Relaxed structures from a DFT study of interstitial H in amorphous Ga-Zn oxide (Ga:Zn = 2:1)

They can include metastable forms and reference structures, such as a clean host or a free molecule. Learned potentials proposed many of the starting structures, and made any amorphous part.

A periodic cell (Ga48HO96Zn24, charge +1), relaxed in r2SCAN:
169
Lattice="12.835 0 0 0 12.835 0 0 0 12.835" pbc="T T T"
Ga 4.952 2.144 0.012
O 1.148 12.814 0.013
Ga 9.144 8.005 0.094
O 1.437 9.993 0.24
Ga 10.895 3.199 0.285
O 3.757 8.262 0.41
O 6.684 2.416 0.538
O 9.212 3.702 0.45
O 9.006 0.299 0.59
O 11.585 12.126 0.562
O 2.992 5.425 0.674
O 9.333 9.827 0.678
Ga 1.874 1.448 0.761
O 5.656 5.934 0.805
O 10.877 7.28 0.909
Ga 3.261 9.954 0.887
O 0.704 7.032 1.009
Ga 0.271 11.188 1.129
O 3.626 1.67 1.188
Ga 4.099 6.807 1.473
Ga 7.575 1.069 1.554
O 8.538 6.998 1.558
O 6.405 12.494 1.617
O 12.031 9.799 1.918
Zn 10.61 0.391 1.972
O 11.12 2.496 2.001
Zn 1.603 5.56 1.964
Ga 6.894 6.49 2.034
Ga 0.046 8.2 2.258
Ga 10.242 10.02 2.3
O 1.059 1.696 2.457
O 5.578 7.759 2.532
Ga 10.149 6.903 2.638
O 3.619 10.609 2.607
O 0.067 4.777 2.717
O 5.01 3.894 2.828
O 1.043 11.659 2.786
Zn 4.842 12.137 2.75
O 8.164 2.124 2.912
Ga 12.655 3.004 2.921
Zn 3.773 2.38 3.018
O 9.787 11.664 2.958
Zn 9.578 3.432 3.092
O 3.15 6.351 3.093
O 1.556 8.672 3.24
H 6.977 10.966 3.272
Zn 6.74 3.393 3.41
O 7.289 5.366 3.445
O 9.603 8.657 3.39
O 11.874 7.294 3.5
O 10.246 5.256 3.56
Ga 0.529 0.336 3.695
O 4.836 0.945 3.671
Ga 2.085 10.364 3.681
O 11.544 0.586 3.89
Ga 5.709 8.873 3.934
O 6.285 10.732 3.918
Ga 4.072 4.956 3.958
O 2.756 3.629 4.155
Ga 12.138 5.675 4.346
Zn 2.02 7.3 4.51
Ga 10.178 12.076 4.726
O 12.622 3.073 4.78
O 7.119 8.015 4.855
Ga 6.806 6.132 5.041
Ga 8.772 8.893 5.021
O 4.388 9.058 5.139
O 9.688 3.114 5.166
O 1.031 5.652 5.2
O 1.314 0.561 5.309
O 6.666 2.712 5.263
Ga 1.394 3.785 5.343
O 4.991 5.891 5.274
O 8.666 10.754 5.296
Ga 5.451 1.256 5.36
O 2.09 10.547 5.467
Zn 11.244 1.907 5.593
Zn 9.665 5.015 5.578
Ga 7.003 11.311 5.729
O 11.474 11.318 5.755
O 9.482 0.614 5.866
Ga 8.273 2.124 5.923
O 4.183 12.35 5.866
O 6.814 0.241 6.132
O 11.315 5.798 6.08
Ga 3.917 10.578 6.13
Ga 2.861 0.695 6.313
O 7.942 5.456 6.268
Zn 4.362 7.456 6.322
O 4.094 2.084 6.362
O 2.438 7.43 6.401
O 9.553 8.443 6.56
O 12.55 8.568 6.643
Zn 0.169 12.292 6.572
Zn 11.028 9.742 6.755
Zn 1.46 9.25 6.891
O 5.891 10.606 7.042
O 1.818 3.907 7.11
Ga 1.819 5.826 7.241
O 11.915 1.002 7.277
Ga 11.855 7.034 7.339
Zn 10.05 12.818 7.607
O 8.162 2.934 7.732
O 3.237 10.079 7.815
Zn 4.808 2.977 7.926
Ga 7.515 4.753 7.929
O 5.358 7.528 7.939
O 2.042 0.48 7.955
O 0.62 11.004 8.041
Zn 6.041 12.401 8.032
O 5.704 4.623 8.297
Zn 8.835 7.875 8.271
O 0.422 6.314 8.367
Zn 5.095 9.356 8.437
O 10.528 11.023 8.459
Zn 1.881 2.545 8.563
O 10.782 7.7 8.689
Ga 2.391 11.592 8.683
O 8.014 12.502 8.673
O 6.042 1.473 8.779
O 2.938 5.982 8.753
Ga 4.758 6.094 8.926
O 8.171 6.161 8.914
Ga 11.867 1.436 9.069
Ga 7.948 1.607 9.073
O 10.038 1.295 9.196
O 4.302 12.195 9.266
O 3.563 2.518 9.439
Ga 12.168 11.066 9.37
O 8.099 9.482 9.478
Ga 8.936 11.12 9.524
O 0.186 2.738 9.613
Ga 4.584 1.099 9.919
Ga 1.439 6.511 9.974
O 12.378 12.748 10.173
Ga 11.346 7.979 10.363
O 5.189 9.413 10.401
O 2.115 10.982 10.42
O 2.213 8.091 10.625
O 12.324 9.644 10.572
O 4.863 6.369 10.76
Zn 8.22 6.46 10.78
Zn 4.035 11.037 10.842
O 8.127 1.977 10.887
O 1.623 4.878 10.875
Ga 6.965 9.361 10.988
O 12.644 6.904 11.064
O 9.749 11.774 11.069
Zn 9.721 0.92 11.176
Ga 0.302 3.594 11.225
Ga 1.276 9.55 11.223
O 9.872 7.479 11.304
Zn 4.045 8.022 11.331
O 7.311 4.81 11.413
O 5.057 0.773 11.648
O 11.423 1.865 11.907
O 4.558 3.713 11.93
O 7.239 10.989 11.861
Ga 12.366 0.246 12.001
Ga 5.647 5.254 11.957
O 7.431 7.907 11.976
Ga 2.82 4.285 12.137
Ga 7.88 3.251 12.169
O 12.011 4.51 12.423
O 1.568 2.88 12.463
O 4.197 11.097 12.709
Ga 8.876 11.409 12.657
Zn 5.835 12.057 12.661
Ga 12.187 6.388 12.779

A periodic cell (Ga48HO96Zn24, charge +1), relaxed in HSE06:
169
Lattice="12.835 0 0 0 12.835 0 0 0 12.835" pbc="T T T"
Ga 4.952 2.147 0.003
O 1.153 12.829 0.012
Ga 9.142 8.008 0.09
O 1.437 10.004 0.231
Ga 10.901 3.195 0.277
O 9.223 3.699 0.418
O 3.754 8.267 0.417
O 6.688 2.408 0.513
O 8.998 0.284 0.61
O 11.601 12.13 0.559
O 2.989 5.434 0.678
O 9.338 9.829 0.674
Ga 1.876 1.457 0.76
O 5.653 5.945 0.806
O 10.862 7.261 0.904
Ga 3.258 9.959 0.881
O 0.683 7.026 1.011
Ga 0.268 11.182 1.13
O 3.623 1.694 1.18
Ga 7.573 1.077 1.547
Ga 4.098 6.813 1.474
O 8.531 7.015 1.56
O 6.387 12.521 1.626
O 12.025 9.789 1.901
Zn 10.612 0.379 1.97
O 11.13 2.508 1.996
Zn 1.599 5.574 1.969
Ga 6.891 6.502 2.031
Ga 0.038 8.199 2.255
Ga 10.241 10.012 2.297
O 1.058 1.694 2.454
O 5.58 7.765 2.534
Ga 10.141 6.902 2.631
O 3.596 10.617 2.596
O 0.074 4.771 2.734
O 5.014 3.894 2.837
O 1.022 11.652 2.789
Zn 4.836 12.137 2.761
O 8.161 2.145 2.888
Ga 12.661 3.002 2.924
Zn 3.777 2.389 3.019
O 9.806 11.653 2.965
Zn 9.597 3.426 3.094
O 3.158 6.354 3.094
O 1.54 8.668 3.243
H 6.969 10.96 3.278
Zn 6.747 3.407 3.414
O 7.287 5.379 3.438
O 9.605 8.656 3.391
O 11.863 7.297 3.488
O 10.245 5.264 3.562
Ga 0.53 0.337 3.693
O 4.777 0.928 3.706
Ga 2.072 10.359 3.671
O 11.547 0.586 3.888
Ga 5.717 8.866 3.94
O 6.277 10.724 3.917
Ga 4.078 4.962 3.956
O 2.765 3.646 4.167
Ga 12.128 5.69 4.34
Zn 2.015 7.294 4.51
Ga 10.172 12.077 4.728
O 12.651 3.045 4.778
O 7.129 8.013 4.85
Ga 6.816 6.134 5.036
Ga 8.774 8.9 5.017
O 9.698 3.111 5.168
O 1.012 5.66 5.192
O 4.408 9.051 5.15
O 1.328 0.522 5.302
O 6.68 2.69 5.251
Ga 1.393 3.809 5.336
O 5.005 5.893 5.263
O 8.649 10.756 5.277
Ga 5.453 1.255 5.362
O 2.1 10.516 5.455
Zn 11.254 1.903 5.592
Zn 9.671 5.011 5.582
Ga 6.992 11.302 5.73
O 11.458 11.327 5.766
O 9.475 0.614 5.863
Ga 8.284 2.13 5.924
O 4.186 12.329 5.902
O 6.801 0.226 6.127
O 11.315 5.808 6.078
Ga 3.91 10.562 6.132
Ga 2.869 0.682 6.309
O 7.94 5.446 6.261
Zn 4.367 7.443 6.321
O 4.101 2.069 6.37
O 2.443 7.409 6.401
O 9.545 8.463 6.56
Zn 0.164 12.296 6.577
O 12.551 8.565 6.663
Zn 11.034 9.742 6.758
Zn 1.464 9.243 6.891
O 1.821 3.92 7.102
O 5.906 10.596 7.052
O 11.918 1.008 7.282
Ga 1.827 5.824 7.259
Ga 11.862 7.028 7.346
Zn 10.055 12.825 7.607
O 8.154 2.933 7.729
O 3.234 10.078 7.816
O 2.047 0.477 7.948
Zn 4.815 2.969 7.938
Ga 7.513 4.758 7.926
O 5.344 7.52 7.948
O 0.618 11.012 8.045
Zn 6.036 12.402 8.021
O 5.706 4.627 8.295
Zn 8.841 7.881 8.273
O 0.428 6.315 8.373
Zn 5.1 9.351 8.438
O 10.531 11.032 8.471
Zn 1.885 2.545 8.556
O 10.785 7.69 8.69
Ga 2.391 11.593 8.678
O 8.023 12.511 8.672
O 6.041 1.467 8.787
O 2.939 5.984 8.767
Ga 4.758 6.089 8.936
O 8.178 6.157 8.91
Ga 11.872 1.439 9.072
Ga 7.943 1.606 9.069
O 10.047 1.309 9.186
O 4.298 12.195 9.266
O 3.565 2.506 9.436
Ga 12.172 11.07 9.372
O 8.102 9.497 9.489
Ga 8.938 11.13 9.522
O 0.189 2.736 9.62
Ga 4.582 1.091 9.918
Ga 1.44 6.514 9.982
O 12.369 12.749 10.177
Ga 11.347 7.977 10.36
O 5.194 9.41 10.403
O 2.11 10.977 10.409
O 2.208 8.091 10.636
O 12.326 9.641 10.562
O 4.864 6.364 10.765
Zn 8.233 6.449 10.78
Zn 4.028 11.028 10.832
O 8.137 1.985 10.872
O 1.628 4.886 10.884
Ga 6.968 9.368 10.993
O 12.64 6.905 11.065
O 9.731 11.783 11.072
Zn 9.729 0.926 11.154
Ga 0.312 3.604 11.222
Ga 1.272 9.552 11.217
O 9.88 7.481 11.306
Zn 4.045 8.018 11.335
O 7.305 4.811 11.422
O 5.047 0.775 11.648
O 11.42 1.855 11.911
O 4.551 3.722 11.941
O 7.234 10.983 11.882
Ga 12.377 0.251 12.002
Ga 5.645 5.255 11.965
O 7.444 7.912 11.964
Ga 2.817 4.292 12.15
Ga 7.883 3.251 12.155
O 12.011 4.507 12.414
O 1.565 2.891 12.466
O 4.199 11.086 12.698
Ga 8.871 11.409 12.659
Zn 5.828 12.057 12.673
Ga 12.175 6.385 12.772

A periodic cell (Ga48HO96Zn24, charge +1), relaxed in r2SCAN:
169
Lattice="12.835 0 0 0 12.835 0 0 0 12.835" pbc="T T T"
Ga 4.978 2.188 0.049
O 1.136 12.824 0.018
Ga 9.145 8.027 0.075
O 1.405 9.989 0.227
Ga 10.913 3.194 0.289
O 3.735 8.249 0.396
O 6.711 2.547 0.521
O 9.233 3.701 0.465
O 9.01 0.324 0.6
O 11.575 12.121 0.561
O 2.983 5.433 0.667
O 9.362 9.841 0.661
Ga 1.886 1.447 0.753
O 10.832 7.247 0.843
Ga 3.245 9.954 0.839
O 5.64 5.921 0.884
O 0.69 7.024 0.997
Ga 0.263 11.185 1.133
O 3.624 1.72 1.205
Ga 7.601 1.174 1.493
Ga 4.081 6.828 1.497
O 6.224 12.823 1.53
O 8.52 7.038 1.558
O 12.033 9.789 1.917
Zn 10.632 0.389 1.994
O 11.151 2.473 1.998
Zn 1.599 5.554 1.96
Ga 6.869 6.604 2.064
Ga 0.071 8.205 2.255
Ga 10.241 10.027 2.293
O 1.111 1.684 2.482
Ga 10.135 6.92 2.607
O 5.528 7.817 2.562
O 3.627 10.578 2.556
O 0.056 4.751 2.678
Zn 5.129 11.883 2.744
O 1.056 11.645 2.78
O 8.181 2.159 2.906
Ga 12.685 2.979 2.931
O 5.004 3.744 2.934
Zn 3.674 2.32 3.045
O 9.811 11.673 2.952
Zn 9.627 3.432 3.058
O 3.167 6.293 3.106
O 1.589 8.631 3.224
Zn 6.822 3.494 3.342
O 11.854 7.29 3.449
O 9.597 8.673 3.379
O 10.231 5.264 3.529
O 7.25 5.44 3.459
Ga 0.547 0.307 3.708
Ga 2.117 10.333 3.658
O 11.569 0.584 3.907
O 4.593 0.734 3.874
Ga 4.089 4.912 3.992
Ga 5.644 8.974 3.957
O 6.144 10.753 3.977
O 2.756 3.597 4.212
Ga 12.136 5.677 4.298
H 4.137 0.087 4.543
Zn 2.077 7.29 4.529
Ga 10.101 12.033 4.739
O 12.622 3.084 4.786
O 7.064 8.056 4.869
Ga 8.702 8.956 4.963
O 9.71 3.119 5.145
O 1.008 5.669 5.143
Ga 6.778 6.188 5.068
O 6.723 2.803 5.226
O 4.305 8.997 5.187
O 1.3 0.564 5.341
O 4.984 5.854 5.325
O 8.614 10.789 5.325
Ga 5.505 1.452 5.427
Ga 1.369 3.831 5.359
O 2.048 10.525 5.431
Zn 9.659 5.02 5.519
Zn 11.259 1.883 5.573
Ga 6.884 11.342 5.576
O 11.403 11.292 5.771
O 9.458 0.611 5.851
Ga 8.312 2.124 5.892
O 4.05 12.307 5.872
O 11.315 5.792 6.046
O 6.744 0.271 6.092
Ga 3.877 10.509 6.216
O 7.971 5.54 6.293
Ga 2.809 0.709 6.407
O 4.083 2.083 6.414
O 2.477 7.362 6.425
Zn 4.398 7.473 6.407
O 9.538 8.425 6.461
Zn 0.1 12.273 6.535
O 12.573 8.557 6.627
Zn 11.015 9.692 6.755
Zn 1.456 9.261 6.906
O 5.863 10.633 7.022
O 1.854 3.919 7.12
O 11.872 0.994 7.271
Ga 1.936 5.805 7.312
Ga 11.977 6.977 7.293
Zn 10.004 12.799 7.601
O 8.149 2.901 7.69
O 3.05 10.106 7.821
Ga 7.492 4.674 7.89
Zn 8.999 7.343 7.872
O 5.527 7.502 7.937
O 1.988 0.528 8.028
Zn 4.737 3.018 8.007
O 0.489 11.063 8.048
Zn 5.989 12.424 8.006
O 5.701 4.627 8.302
O 0.484 6.27 8.372
Zn 5.956 9.295 8.467
O 10.413 10.989 8.473
Zn 1.833 2.563 8.602
O 10.819 7.591 8.605
O 7.954 12.549 8.641
Ga 2.274 11.593 8.68
O 5.997 1.515 8.783
O 3.015 6.009 8.822
O 8.24 6.002 8.921
Ga 4.835 6.138 8.97
Ga 11.829 1.429 9.063
Ga 7.907 1.614 9.071
O 10.002 1.286 9.186
O 4.275 12.225 9.234
Ga 12.056 11.075 9.378
O 3.511 2.544 9.485
O 7.743 9.655 9.493
Ga 8.812 11.142 9.51
O 0.136 2.746 9.61
Ga 4.535 1.104 9.924
Ga 1.43 6.518 10.004
O 12.304 12.746 10.189
Ga 11.312 7.964 10.295
O 5.171 9.366 10.379
O 2.052 11.014 10.425
O 12.275 9.626 10.535
O 2.164 8.1 10.65
Zn 8.171 6.556 10.736
Zn 4.009 10.942 10.703
O 4.922 6.407 10.794
O 8.124 2.034 10.871
O 1.619 4.873 10.869
O 12.59 6.88 11.03
O 9.63 11.781 11.056
Zn 9.695 0.929 11.166
Ga 0.296 3.593 11.222
O 9.793 7.622 11.211
Ga 6.859 9.422 11.163
Ga 1.225 9.572 11.207
Zn 4.006 8.029 11.307
O 7.323 4.899 11.437
O 5.022 0.848 11.651
O 11.404 1.863 11.904
O 4.569 3.748 11.944
Ga 12.355 0.254 12.01
Ga 5.654 5.287 12.019
O 7.401 7.923 12.022
Ga 7.91 3.334 12.135
Ga 2.821 4.286 12.134
O 7.16 11.006 12.057
O 12.014 4.507 12.418
O 1.566 2.876 12.452
O 4.159 11.051 12.595
Zn 5.71 12.13 12.643
Ga 8.848 11.429 12.694
Ga 12.185 6.384 12.761

A periodic cell (Ga48HO96Zn24, charge +1), relaxed in HSE06:
169
Lattice="12.835 0 0 0 12.835 0 0 0 12.835" pbc="T T T"
O 1.14 0.006 0.014
Ga 4.975 2.191 0.042
Ga 9.144 8.033 0.073
O 1.403 10.002 0.216
Ga 10.917 3.192 0.281
O 9.242 3.702 0.442
O 3.734 8.256 0.404
O 6.712 2.534 0.502
O 8.999 0.309 0.628
O 11.59 12.129 0.564
O 2.981 5.446 0.668
O 9.363 9.844 0.662
Ga 1.887 1.458 0.753
O 10.818 7.231 0.838
Ga 3.242 9.962 0.829
O 5.64 5.933 0.881
O 0.669 7.021 0.998
Ga 0.259 11.18 1.134
O 3.62 1.742 1.199
Ga 7.592 1.175 1.494
Ga 4.083 6.833 1.498
O 6.215 12.828 1.536
O 8.514 7.056 1.561
O 12.026 9.783 1.905
Zn 10.631 0.379 1.998
O 11.159 2.485 1.992
Zn 1.596 5.569 1.963
Ga 6.869 6.605 2.061
Ga 0.063 8.205 2.252
Ga 10.24 10.022 2.294
O 1.109 1.683 2.48
O 3.609 10.589 2.541
Ga 10.127 6.92 2.601
O 5.533 7.815 2.565
O 0.059 4.745 2.683
O 1.039 11.64 2.781
Zn 5.131 11.879 2.756
O 8.178 2.178 2.886
Ga 12.688 2.977 2.932
O 5.006 3.75 2.939
Zn 3.685 2.326 3.047
O 9.825 11.661 2.966
Zn 9.64 3.429 3.052
O 3.175 6.296 3.104
O 1.575 8.63 3.223
Zn 6.819 3.497 3.353
O 11.844 7.293 3.437
O 9.599 8.672 3.381
O 10.231 5.271 3.529
O 7.253 5.443 3.453
Ga 2.109 10.33 3.643
Ga 0.546 0.309 3.704
O 11.573 0.59 3.902
O 4.595 0.736 3.881
Ga 4.093 4.918 3.99
Ga 5.653 8.961 3.962
O 6.141 10.738 3.978
O 2.768 3.607 4.224
Ga 12.129 5.688 4.285
H 4.139 0.09 4.54
Zn 2.074 7.286 4.526
Ga 10.079 12.028 4.75
O 12.647 3.068 4.783
O 7.076 8.049 4.865
Ga 8.706 8.954 4.963
O 9.722 3.118 5.145
O 0.993 5.677 5.119
Ga 6.79 6.184 5.061
O 6.734 2.77 5.224
O 4.323 8.989 5.195
O 1.303 0.534 5.336
Ga 1.37 3.856 5.35
O 5 5.852 5.314
O 8.598 10.783 5.317
Ga 5.51 1.433 5.436
O 2.061 10.494 5.414
Zn 9.672 5.017 5.521
Zn 11.271 1.881 5.566
Ga 6.869 11.323 5.582
O 11.382 11.304 5.783
O 4.039 12.292 5.848
O 9.444 0.612 5.851
Ga 8.327 2.138 5.898
O 11.322 5.799 6.043
O 6.723 0.242 6.104
Ga 3.875 10.501 6.21
O 7.973 5.527 6.286
Ga 2.812 0.694 6.396
O 4.09 2.061 6.419
O 2.484 7.337 6.422
Zn 4.406 7.459 6.404
O 9.536 8.433 6.462
Zn 0.085 12.283 6.543
O 12.575 8.554 6.646
Zn 11.021 9.69 6.751
Zn 1.461 9.256 6.893
O 5.857 10.622 7.027
O 1.855 3.933 7.111
O 11.868 1.004 7.278
Ga 1.951 5.803 7.335
Ga 11.988 6.97 7.297
Zn 10.003 12.809 7.605
O 8.146 2.905 7.691
O 3.041 10.118 7.811
Ga 7.493 4.68 7.888
Zn 9.018 7.342 7.877
O 5.518 7.498 7.947
O 1.994 0.522 8.015
Zn 4.746 3.01 8.013
Zn 5.993 12.422 8.008
O 0.478 11.074 8.052
O 5.704 4.631 8.297
O 0.496 6.273 8.378
Zn 5.954 9.288 8.476
O 10.409 11 8.489
Zn 1.834 2.561 8.593
O 10.831 7.574 8.609
O 7.959 12.561 8.65
Ga 2.262 11.593 8.671
O 5.999 1.519 8.794
O 3.022 6.012 8.838
O 8.243 6 8.917
Ga 4.84 6.134 8.978
Ga 11.829 1.434 9.069
Ga 7.902 1.62 9.072
O 10.007 1.299 9.181
O 4.281 12.229 9.231
Ga 12.052 11.081 9.382
O 3.511 2.532 9.477
O 7.736 9.677 9.505
Ga 8.81 11.154 9.516
O 0.14 2.743 9.618
Ga 4.535 1.1 9.923
Ga 1.431 6.523 10.014
O 12.291 12.748 10.195
Ga 11.315 7.962 10.296
O 5.173 9.363 10.388
O 2.047 11.01 10.411
O 12.276 9.625 10.526
Zn 8.188 6.54 10.742
O 2.159 8.102 10.659
Zn 4.004 10.938 10.688
O 4.927 6.403 10.797
O 8.133 2.043 10.863
O 1.624 4.882 10.878
O 12.589 6.882 11.034
O 9.608 11.79 11.067
Zn 9.7 0.933 11.151
Ga 0.306 3.605 11.219
O 9.803 7.618 11.216
Ga 6.857 9.429 11.168
Ga 1.222 9.576 11.202
Zn 4.006 8.023 11.314
O 7.318 4.896 11.447
O 5.013 0.852 11.65
O 11.398 1.854 11.908
Ga 12.362 0.26 12.014
O 4.561 3.756 11.955
Ga 5.653 5.287 12.023
O 7.416 7.931 12.01
Ga 7.912 3.331 12.131
Ga 2.819 4.294 12.147
O 7.151 10.999 12.078
O 12.012 4.505 12.406
O 1.563 2.889 12.457
O 4.156 11.046 12.579
Ga 8.835 11.43 12.702
Zn 5.698 12.133 12.651
Ga 12.172 6.381 12.757

A periodic cell (Ga48HO96Zn24, charge +1), relaxed in r2SCAN:
169
Lattice="12.835 0 0 0 12.835 0 0 0 12.835" pbc="T T T"
Ga 4.968 2.198 0.035
Ga 9.179 7.996 0.077
O 0.98 12.828 0.126
O 1.39 9.989 0.22
Ga 10.906 3.196 0.276
O 11.443 11.931 0.334
O 9.225 3.698 0.397
O 3.734 8.273 0.407
H 7.212 10.437 0.399
O 6.713 2.487 0.513
O 9.107 0.372 0.717
O 2.991 5.439 0.678
O 9.382 9.834 0.705
Ga 1.857 1.452 0.759
O 10.832 7.197 0.839
O 5.647 5.963 0.883
Ga 3.229 9.972 0.862
O 0.708 7.03 1.013
Ga 0.21 11.154 1.107
O 3.607 1.705 1.162
Ga 7.58 1.121 1.519
Ga 4.087 6.851 1.505
O 8.525 7.053 1.573
O 6.26 12.721 1.606
O 12.017 9.755 1.908
O 11.138 2.529 2.006
Zn 1.62 5.555 1.989
Ga 6.872 6.613 2.083
Zn 10.528 0.536 2.167
Ga 0.088 8.194 2.282
Ga 10.249 9.966 2.379
O 1.091 1.717 2.47
Ga 10.135 6.888 2.615
O 5.548 7.853 2.566
O 3.606 10.603 2.566
O 0.051 4.778 2.676
O 4.988 3.823 2.843
O 0.989 11.632 2.761
O 8.173 2.148 2.904
Ga 12.679 3.01 2.944
Zn 3.715 2.33 3.03
O 9.882 11.648 2.969
Zn 5.021 12.032 2.955
Zn 9.587 3.447 3.085
O 3.17 6.343 3.11
Zn 6.774 3.479 3.339
O 1.563 8.665 3.283
O 9.584 8.627 3.426
O 10.23 5.251 3.549
O 7.264 5.435 3.46
O 11.845 7.286 3.454
Ga 0.564 0.327 3.675
Ga 2.109 10.376 3.666
O 11.588 0.627 3.893
O 4.495 0.807 3.867
Ga 4.088 4.934 3.971
Ga 5.655 9.001 3.975
O 6.141 10.778 4.014
O 2.73 3.65 4.147
Ga 12.134 5.676 4.315
Zn 2.084 7.306 4.555
O 12.611 3.12 4.798
Ga 10.126 11.983 4.776
O 7.058 8.044 4.89
Ga 8.692 8.923 5.012
O 9.642 3.084 5.149
Ga 6.78 6.169 5.072
O 6.647 2.81 5.194
O 1.002 5.692 5.155
O 4.322 9.003 5.213
O 1.338 0.55 5.292
Ga 5.419 1.405 5.32
Ga 1.386 3.849 5.347
O 4.985 5.854 5.321
O 8.653 10.764 5.324
O 2.128 10.617 5.44
Zn 9.657 4.97 5.547
Zn 11.227 1.901 5.564
Ga 6.94 11.366 5.587
O 11.484 11.247 5.723
O 9.496 0.591 5.817
Ga 8.208 2.026 5.832
O 6.816 0.337 5.968
O 11.301 5.789 6.056
Ga 3.919 10.516 6.245
Ga 2.861 0.694 6.318
O 7.975 5.55 6.314
O 4.237 12.327 6.298
O 4.055 2.13 6.37
O 2.502 7.361 6.442
Zn 4.425 7.474 6.424
O 9.55 8.419 6.501
Zn 0.141 12.291 6.516
O 12.607 8.547 6.63
Zn 11.044 9.682 6.743
Zn 1.481 9.289 6.915
O 5.986 10.6 7.04
O 1.87 3.928 7.108
O 11.892 0.991 7.226
Ga 1.961 5.804 7.321
Ga 12.007 6.964 7.291
Zn 9.972 0.028 7.616
O 8.078 2.849 7.647
Zn 9.036 7.239 7.842
O 3.072 10.082 7.842
Zn 5.707 12.457 7.828
O 1.97 0.533 7.949
Ga 7.479 4.63 7.881
Zn 4.702 3.008 7.966
O 5.554 7.492 7.96
O 0.519 11.048 8.013
O 5.692 4.601 8.32
O 0.504 6.259 8.38
Zn 1.852 2.517 8.541
Zn 5.99 9.29 8.477
O 10.426 11.004 8.462
O 10.838 7.544 8.605
O 8.011 12.579 8.551
O 5.914 1.436 8.727
Ga 2.301 11.616 8.661
O 3.03 6.01 8.837
O 8.269 5.93 8.929
Ga 11.873 1.443 9.006
Ga 7.794 1.58 9.011
Ga 4.85 6.126 8.983
O 10.054 1.377 9.144
Ga 12.087 11.064 9.331
O 4.18 12.217 9.288
O 3.499 2.548 9.495
Ga 8.814 11.185 9.466
O 0.171 2.744 9.594
O 7.734 9.725 9.568
Ga 4.493 1.096 9.936
Ga 1.447 6.522 10.007
O 12.318 12.744 10.136
Ga 11.324 7.949 10.286
O 5.181 9.364 10.4
O 2.006 11.021 10.414
O 12.257 9.628 10.52
Zn 8.205 6.504 10.74
O 2.167 8.109 10.65
Zn 3.965 10.903 10.71
O 8.048 2.023 10.805
O 4.934 6.422 10.803
O 1.63 4.892 10.893
Zn 9.691 1.038 11.045
O 12.606 6.888 11.044
O 9.529 11.886 11.035
Ga 0.317 3.6 11.197
O 9.795 7.628 11.198
Ga 6.864 9.365 11.175
Ga 1.208 9.572 11.201
Zn 3.996 8.026 11.321
O 7.31 4.883 11.443
O 5.066 0.846 11.642
Ga 12.311 0.238 11.945
O 11.376 1.843 11.903
O 4.575 3.76 11.947
Ga 5.656 5.303 12.032
O 7.422 7.886 12.04
Ga 7.881 3.296 12.111
Ga 2.824 4.284 12.153
O 1.573 2.852 12.421
O 12.032 4.492 12.409
O 7.145 10.837 12.353
O 4.122 11.062 12.588
Zn 5.63 12.167 12.738
Ga 12.217 6.369 12.772
Ga 9.526 11.527 12.809
